Crystal record: Nb4Cr (R-3m)

This crystal was built from V4Cr (R-3m; itself a constructed crystal) by replacing V by Nb.

Structure relaxed by r2SCAN in our DFT code. Also run on that structure: RPA@r2SCAN (VASP). Relaxed separately: the hybrid HSE06 (our DFT code) and PBEsol (our DFT code).

Computing times, on virtual CPUs of a shared AMD EPYC server
Method | k-points | One run
r2SCAN (our DFT code) | 12×12×12 | 65 s on 1 CPU
PBEsol (our DFT code) | 12×12×12 | 45 s on 1 CPU
r2SCAN+rVV10 (our DFT code) | 12×12×12 | 47 s on 1 CPU
HSE06 (our DFT code) | 10×10×10 | 37 s on 8 CPUs
RPA@r2SCAN (VASP) | n/a | not given
One run is the wall time to compute the 5-atom cell from scratch, at fixed geometry with those k-points, plus any analysis of its bands, orbitals and charges, which differs between methods. The RPA's time for a cell covers about twenty starts of its program, on the primitive cell and several k-meshes, which count as one run.

The properties listed below are for a state with no moment on Cr. The RPA's numerical error is about 5 meV per atom in a crystal with a clear gap and 15 in one without, or at times three times that, so it doesn't resolve smaller differences. Its formation energies count from magnetic elements whose own energies can be 0.1 to 0.2 eV per atom off. HSE06 tends to make a metal's bands too wide and its moments too large, so a GGA is often nearer to measurement. The density of states is a broadened average over interpolated bands, and can be 20% or more from the value at the Fermi level itself.

The crystal is trigonal, R-3m (No. 166, hexagonal axes), with a = 4.487 Å, c = 14.356 Å. Its sites are Nb 6c (0, 0, 0.1950), 6c (0, 0, 0.3944); Cr 3a (0, 0, 0).

Formation energy (eV/atom): r2SCAN gives 0.122, HSE06 gives 0.253, PBEsol gives 0.067, RPA@r2SCAN gives 0.047
Volume per atom (Å³): r2SCAN gives 16.69, HSE06 gives 16.53, PBEsol gives 16.24
Bulk modulus (GPa): HSE06 gives 192, PBEsol gives 193
Density of states at E_F (states/eV per atom): r2SCAN gives 1.06, HSE06 gives 0.65, PBEsol gives 1.16
Shear modulus (GPa): HSE06 gives 51, PBEsol gives 26
Debye temperature from elasticity (K): HSE06 gives 322, PBEsol gives 233
Highest phonon at Γ (cm⁻¹): r2SCAN gives 230, HSE06 gives 242, PBEsol gives 231

It has no band gap in r2SCAN, and the states at the Fermi level are mainly Nb d and Cr d. It has none in HSE06 either.

At 0 K, r2SCAN finds no imaginary vibration at the zone centre. In r2SCAN it is unstable against its elements.